Relaxed surfaces of Zn2TlGa3S8 (P-4)

Miller indices refer to the conventional cell with roughly a = 5.4 Å, c = 10.3 Å. A slab's termination, or an adsorbate's site, needn't be the most stable one. Unless it was free, the lattice is the bulk crystal's, which may come from another functional.

A (100) slab (12 Ga, 32 S, 4 Tl and 8 Zn atoms), relaxed in r2SCAN+rVV10 with the first 22 atoms held:
56
Lattice="5.3921 0 0 0 20.8642 0 0 0 25.1842" pbc="T T F"
S 4.098 8.936 11.135
S 4.098 19.368 11.135
S 1.239 1.496 11.19
S 4.078 3.897 11.247
S 1.351 6.535 11.21
S 1.239 11.928 11.19
S 4.078 14.329 11.247
S 1.351 16.967 11.21
Tl 2.696 0 12.592
Zn 2.696 5.216 12.592
Ga 0 7.752 12.592
Tl 2.696 10.432 12.592
Zn 2.696 15.648 12.592
Ga 0 18.185 12.592
S 1.314 3.897 13.937
S 1.314 14.329 13.937
S 4.153 1.496 13.994
S 4.041 6.535 13.974
S 1.294 8.936 14.049
S 4.153 11.928 13.994
S 4.041 16.967 13.974
S 1.294 19.368 14.049
Tl 3.932 9.512 6.835
S 4.393 6.415 8.438
S 1.333 9.448 8.379
Zn 2.728 16.047 8.425
S 4.515 17.172 8.43
S 2.02 20.337 8.399
S 1.477 3.853 8.471
S 4.064 11.935 8.474
S 3.601 0.851 8.584
S 1.314 14.398 8.557
Ga 0.604 7.631 9.231
Ga 0.004 4.856 9.74
Ga 2.706 13.025 9.847
Zn 0.176 20.846 9.754
Ga 2.692 2.572 9.852
Zn 5.312 10.632 9.86
Ga 5.321 15.704 9.917
Zn 0.08 0.2 15.324
Ga 2.686 2.593 15.338
Ga 0.071 5.272 15.267
Ga 2.7 13.004 15.332
Zn 5.216 10.414 15.43
Ga 5.388 15.289 15.444
Ga 4.788 18.063 15.953
S 4.078 3.966 16.627
S 1.792 11.283 16.6
S 1.328 1.503 16.71
S 3.915 14.285 16.713
S 0.999 16.848 16.746
Zn 2.664 5.615 16.759
S 0.877 6.74 16.755
S 3.372 9.905 16.785
S 4.059 19.88 16.805
Tl 1.461 19.944 18.349

A (120) slab (15 Ga, 40 S, 5 Tl and 10 Zn atoms), relaxed in r2SCAN+rVV10 with the first 24 atoms held:
70
Lattice="10.4321 0 0 0 12.0571 0 0 0 26.6104" pbc="T T F"
Tl 0 1.206 11.542
Zn 5.216 1.206 11.542
Ga 2.68 7.234 11.542
S 8.936 5.426 12.023
S 3.897 5.394 12.132
S 1.496 11.332 12.144
S 6.535 11.442 12.176
Ga 7.752 3.617 12.747
Zn 0 9.646 12.747
Ga 5.216 9.646 12.747
S 6.535 7.85 13.319
S 3.897 1.84 13.363
S 1.496 7.959 13.35
S 8.936 1.808 13.472
Ga 2.68 0 13.953
Tl 0 6.029 13.953
Zn 5.216 6.029 13.953
S 8.936 10.249 14.434
S 3.897 10.217 14.543
S 1.496 4.098 14.556
S 6.535 4.207 14.588
Zn 0 2.411 15.159
Ga 5.216 2.411 15.159
Ga 7.752 8.44 15.159
S 1.332 1.878 7.259
S 8.802 8.063 7.331
S 1.894 10.243 8.119
Zn 0.6 0.1 8.296
S 9.381 4.255 8.28
Ga 8.361 6.115 8.25
S 3.961 4.228 8.458
S 6.047 10.303 8.57
Ga 2.5 2.612 8.951
Tl 0.166 8.514 9.024
Ga 3.804 10.804 9.259
Zn 5.832 8.292 9.446
S 9.029 0.447 9.456
S 3.978 0.886 9.679
S 6.613 6.309 9.719
S 1.545 6.541 9.736
Zn 10.39 4.754 10.244
Ga 5.099 4.623 10.288
Ga 7.704 10.845 10.283
S 6.578 2.973 10.916
S 4.028 8.993 10.898
S 1.466 3.156 10.963
S 8.995 9.077 10.982
S 3.874 6.758 15.634
S 6.448 0.628 15.787
S 1.506 0.696 15.767
S 8.873 6.544 15.894
Ga 2.805 4.845 16.24
Zn 5.137 10.873 16.465
Tl 10.073 11.218 16.492
S 9.152 3.057 16.946
S 4.018 3.117 17.009
S 6.521 9.039 16.982
Zn 0.095 7.167 17.241
Ga 5.331 7.105 17.354
Ga 7.663 1.452 17.562
S 0.445 9.185 18.046
S 1.756 5.815 18.172
Ga 2.621 9.28 18.231
S 3.827 11.016 18.344
Zn 5.804 3.869 18.353
S 8.778 11.772 18.48
S 6.609 5.89 18.586
S 3.222 7.146 18.905
S 6.622 2.127 19.429
Tl 9.621 2.453 19.798

A (120) slab (24 Ga, 64 S, 8 Tl and 16 Zn atoms), relaxed in r2SCAN+rVV10 with the first 41 atoms held:
112
Lattice="10.4321 0 0 0 12.0571 0 0 0 33.8447" pbc="T T F"
S 3.897 1.84 13.363
S 1.496 7.959 13.35
S 8.936 1.808 13.472
Ga 2.68 0 13.953
Tl 0 6.029 13.953
Zn 5.216 6.029 13.953
S 8.936 10.249 14.434
S 3.897 10.217 14.543
S 1.496 4.098 14.556
S 6.535 4.207 14.588
Zn 0 2.411 15.159
Ga 5.216 2.411 15.159
Ga 7.752 8.44 15.159
S 6.535 0.615 15.73
S 1.496 0.725 15.762
S 3.897 6.663 15.774
S 8.936 6.631 15.883
Ga 2.68 4.823 16.365
Tl 0 10.851 16.365
Zn 5.216 10.851 16.365
S 8.936 3.014 16.846
S 3.897 2.983 16.955
S 1.496 8.921 16.967
S 6.535 9.03 16.999
Ga 7.752 1.206 17.57
Zn 0 7.234 17.57
Ga 5.216 7.234 17.57
S 6.535 5.438 18.141
S 1.496 5.547 18.173
S 3.897 11.486 18.186
S 8.936 11.454 18.295
Tl 0 3.617 18.776
Zn 5.216 3.617 18.776
Ga 2.68 9.646 18.776
S 8.936 7.837 19.257
S 1.496 1.687 19.379
S 6.535 1.796 19.41
S 3.897 7.805 19.366
Zn 0 0 19.982
Ga 5.216 0 19.982
Ga 7.752 6.029 19.982
S 1.373 1.835 7.287
S 8.825 8.022 7.297
Ga 8.344 6.094 8.237
S 1.931 10.197 8.162
Zn 0.639 0.045 8.293
S 9.342 4.217 8.266
S 3.987 4.171 8.476
S 6.028 10.211 8.593
Ga 2.557 2.533 8.984
Tl 0.172 8.479 9
S 9.01 0.387 9.375
Ga 3.808 10.735 9.38
Zn 5.741 8.247 9.588
S 6.616 6.287 9.728
S 1.559 6.488 9.679
S 4.021 0.828 9.76
Zn 10.406 4.721 10.195
Ga 7.694 10.774 10.214
Ga 5.127 4.594 10.295
S 6.607 2.951 10.933
S 1.469 3.131 10.957
S 4.01 8.971 11.026
S 8.996 9.031 10.951
Tl 10.33 1.248 11.431
Zn 5.278 1.194 11.632
Ga 2.577 7.113 11.554
S 8.986 5.413 11.996
S 3.928 5.393 12.141
S 1.451 11.355 12.142
S 6.623 11.426 12.156
Ga 7.775 3.639 12.748
Zn 10.401 9.65 12.708
Ga 5.314 9.709 12.852
S 6.555 7.849 13.307
S 6.621 10.309 20.53
S 3.835 4.251 20.568
S 1.483 10.361 20.589
S 8.997 4.279 20.742
Zn 5.338 8.448 21.046
Ga 2.641 2.395 21.211
Tl 0.002 8.408 21.158
S 9.011 0.597 21.726
S 3.887 0.567 21.773
S 6.538 6.62 21.807
S 1.494 6.531 21.879
Ga 5.175 4.819 22.333
Ga 7.774 10.899 22.43
Zn 10.377 4.882 22.593
S 3.983 9.178 22.789
S 1.501 3.138 23.043
S 6.434 3.055 22.985
S 8.911 8.987 23.13
Ga 2.881 7.326 23.459
Zn 5.124 1.243 23.675
Tl 10.096 1.598 23.793
S 4.028 5.546 24.204
S 6.531 11.486 24.236
S 9.052 5.506 24.299
Zn 0.148 9.63 24.446
Ga 5.375 9.527 24.555
Ga 7.583 3.844 24.819
S 0.476 11.627 25.328
S 1.836 8.3 25.374
Ga 2.654 11.766 25.466
S 3.851 1.449 25.574
Zn 5.804 6.281 25.572
S 8.712 2.115 25.73
S 6.628 8.293 25.802
S 3.299 9.636 26.089
S 6.505 4.499 26.673
Tl 9.472 4.818 27.145
